Relaxed structures from a DFT study of Cl on Se's site next to P on Se's site in WSe2 (P63/mmc); 2H polytype, at the measured lattice

They can include metastable forms, forms that only their symmetry keeps from distorting, and reference structures, such as a clean host or a free molecule. Many lattices were held, and may come from another functional. Learned potentials proposed many of the starting structures, and made any amorphous part.

A supercell with the defect (1 Cl, 1 P, 78 Se and 40 W atoms), relaxed in r2SCAN:
120
Lattice="6.564 -11.3692 0 3.282 0 12.96 -11.487 -8.5269 0" pbc="T T T"
Se -3.283 -18.95 1.573
Se -4.924 -16.108 1.573
Se -1.643 -16.108 1.572
Se -6.566 -13.263 1.573
Se -3.284 -13.264 1.571
Se -0.001 -13.265 1.571
Se 3.284 -13.263 1.574
Se -8.208 -10.421 1.572
Se -4.926 -10.422 1.572
Se -1.643 -10.422 1.571
Se 1.64 -10.423 1.572
Se 4.923 -10.425 1.575
Se -6.567 -7.581 1.572
Se -3.284 -7.58 1.571
Se -0.002 -7.58 1.571
Se 3.281 -7.58 1.572
Se -4.925 -4.738 1.571
Se -1.642 -4.737 1.572
Se 1.639 -4.736 1.573
Se -0.003 -1.893 1.574
W -4.922 -18.003 3.243
W -1.644 -18.003 3.242
W -6.565 -15.159 3.241
W -3.283 -15.159 3.241
W -0.001 -15.159 3.24
W -8.206 -12.314 3.242
W -4.924 -12.316 3.241
W -1.642 -12.317 3.24
W 1.64 -12.317 3.24
W 4.924 -12.318 3.247
W -9.847 -9.474 3.244
W -6.567 -9.475 3.242
W -3.284 -9.474 3.24
W -0.001 -9.474 3.24
W 3.281 -9.475 3.241
W -4.925 -6.632 3.24
W -1.642 -6.632 3.24
W 1.639 -6.632 3.24
W -3.283 -3.79 3.241
W -0.002 -3.788 3.242
Se -3.283 -18.953 4.916
Se -4.923 -16.107 4.91
Se -1.642 -16.106 4.91
Se -6.565 -13.264 4.91
Se -3.283 -13.264 4.909
Se -0.002 -13.264 4.909
Se 3.28 -13.265 4.911
Se -8.209 -10.421 4.916
Se -4.925 -10.421 4.91
Se -1.643 -10.422 4.909
Se 1.639 -10.422 4.91
Se 4.923 -10.421 4.912
Se -6.566 -7.58 4.91
Se -3.284 -7.579 4.909
Se -0.001 -7.579 4.909
Se 3.281 -7.58 4.91
Se -4.925 -4.738 4.909
Se -1.642 -4.737 4.91
Se 1.64 -4.737 4.91
Se 0.004 -1.894 4.917
Se -0.001 -15.166 8.049
Se -1.638 -12.318 8.048
Se 1.653 -12.319 8.048
Se -3.286 -9.474 8.048
Se 0.005 -9.473 8.045
Se 3.294 -9.476 8.048
Se -4.927 -6.635 8.048
Se -1.636 -6.624 8.047
Se 1.647 -6.624 8.048
Se -1.663 -18.02 8.053
Se -3.279 -15.164 8.053
Se 3.29 -15.156 8.052
Se -4.925 -12.314 8.053
Se 4.957 -12.328 8.053
Se -6.59 -9.485 8.053
Se 6.593 -9.491 8.053
Se 4.93 -6.629 8.05
Se 0.008 -3.757 8.053
Se 3.283 -3.759 8.053
P 1.645 -0.947 8.15
W -1.64 -16.111 9.724
W 1.644 -16.107 9.717
W -3.279 -13.264 9.719
W 0.006 -13.266 9.715
W 3.292 -13.264 9.723
W 8.209 -10.457 9.717
W -4.925 -10.421 9.723
W -1.639 -10.42 9.714
W 1.648 -10.422 9.714
W 4.936 -10.426 9.718
W -6.57 -7.584 9.718
W -3.279 -7.577 9.715
W 0.005 -7.576 9.714
W 3.288 -7.578 9.716
W 6.569 -7.582 9.724
W -1.634 -4.732 9.723
W 1.645 -4.726 9.718
W 4.925 -4.734 9.724
W 0.036 -1.876 9.717
W 3.254 -1.876 9.717
Cl 1.646 -0.947 11.345
Se -1.638 -18.008 11.39
Se -3.278 -15.158 11.39
Se 0.005 -15.158 11.386
Se 3.285 -15.159 11.388
Se -4.918 -12.316 11.389
Se -1.635 -12.314 11.384
Se 1.646 -12.314 11.384
Se 4.934 -12.313 11.39
Se -6.567 -9.47 11.389
Se -3.277 -9.471 11.384
Se 0.006 -9.472 11.381
Se 3.289 -9.475 11.383
Se 6.568 -9.481 11.39
Se -4.922 -6.634 11.384
Se -1.636 -6.631 11.384
Se 1.646 -6.627 11.383
Se 4.925 -6.633 11.388
Se 0.011 -3.785 11.389
Se 3.28 -3.785 11.389

A supercell with the defect (1 P, 79 Se and 40 W atoms, charge -1), relaxed in r2SCAN:
120
Lattice="6.564 -11.3692 0 3.282 0 12.96 -11.487 -8.5269 0" pbc="T T T"
Se -3.286 -7.58 1.525
Se -3.284 -18.949 1.581
Se -4.926 -16.105 1.582
Se -1.643 -16.106 1.58
Se -6.568 -13.262 1.58
Se -3.284 -13.262 1.579
Se -0.001 -13.262 1.579
Se 3.279 -13.261 1.576
Se -8.212 -10.423 1.577
Se -4.931 -10.419 1.574
Se -1.64 -10.42 1.574
Se 1.641 -10.422 1.577
Se 4.922 -10.42 1.581
Se -6.568 -7.584 1.575
Se -0.004 -7.584 1.574
Se 3.278 -7.579 1.581
Se -4.923 -4.734 1.575
Se -1.65 -4.735 1.573
Se 1.635 -4.738 1.578
Se -0.006 -1.896 1.579
W -4.923 -18.001 3.25
W -1.64 -18.001 3.245
W -6.569 -15.157 3.249
W -3.283 -15.157 3.248
W 0 -15.159 3.244
W -8.212 -12.316 3.247
W -4.925 -12.313 3.245
W -1.643 -12.313 3.244
W 1.641 -12.314 3.247
W 4.919 -12.316 3.248
W -9.851 -9.477 3.248
W -6.571 -9.476 3.242
W 0 -9.475 3.242
W 3.279 -9.474 3.248
W -3.285 -9.434 3.233
W -4.891 -6.652 3.233
W -1.68 -6.652 3.233
W 1.633 -6.633 3.244
W -3.285 -3.786 3.242
W -0.007 -3.793 3.244
P -3.285 -7.579 4.813
Se -3.278 -18.95 4.916
Se -4.925 -16.104 4.917
Se -1.637 -16.107 4.913
Se -6.565 -13.257 4.915
Se -3.283 -13.257 4.913
Se -0.002 -13.263 4.915
Se 3.278 -13.267 4.916
Se -8.206 -10.421 4.915
Se -4.911 -10.399 4.906
Se -1.659 -10.399 4.906
Se 1.635 -10.419 4.916
Se 4.921 -10.422 4.917
Se -6.539 -7.577 4.906
Se -0.031 -7.577 4.906
Se 3.273 -7.578 4.916
Se -4.915 -4.76 4.906
Se -1.656 -4.762 4.906
Se 1.631 -4.74 4.913
Se -0.007 -1.901 4.916
Se -1.64 -18.002 8.048
Se -3.282 -15.159 8.049
Se 0.001 -15.161 8.048
Se 3.283 -15.16 8.047
Se -4.922 -12.316 8.048
Se -1.641 -12.317 8.047
Se 1.642 -12.317 8.049
Se -6.563 -9.474 8.047
Se -3.282 -9.471 8.04
Se 0 -9.475 8.048
Se -4.92 -6.635 8.04
Se -1.643 -6.635 8.04
Se 1.64 -6.633 8.049
Se 0 -3.791 8.048
Se 3.283 -3.79 8.049
Se 1.641 -0.948 8.05
Se 4.923 -12.318 8.05
Se 3.282 -9.475 8.05
Se 6.564 -9.475 8.051
Se 4.923 -6.632 8.05
W -1.64 -16.107 9.718
W 1.642 -16.11 9.716
W -3.281 -13.264 9.718
W 0 -13.265 9.718
W 3.282 -13.265 9.719
W -4.92 -10.421 9.716
W -1.643 -10.421 9.715
W 1.641 -10.423 9.719
W 4.923 -10.423 9.72
W 8.206 -10.423 9.719
W -6.561 -7.579 9.716
W -3.282 -7.58 9.713
W -0.002 -7.579 9.716
W 3.282 -7.58 9.719
W 6.565 -7.58 9.72
W -1.641 -4.74 9.716
W 1.642 -4.738 9.718
W 4.924 -4.737 9.719
W 0.001 -1.896 9.719
W 3.283 -1.896 9.719
Se -1.638 -18.002 11.387
Se -3.28 -15.159 11.388
Se 0.002 -15.16 11.387
Se 3.283 -15.161 11.386
Se -4.921 -12.315 11.387
Se -1.64 -12.315 11.387
Se 1.641 -12.317 11.388
Se 4.924 -12.318 11.389
Se -6.561 -9.474 11.386
Se -3.281 -9.473 11.386
Se -0.001 -9.474 11.385
Se 3.282 -9.475 11.389
Se 6.565 -9.475 11.389
Se -4.92 -6.633 11.386
Se -1.642 -6.633 11.385
Se 1.64 -6.633 11.387
Se 4.923 -6.632 11.389
Se 0 -3.792 11.387
Se 3.283 -3.791 11.388
Se 1.642 -0.949 11.388
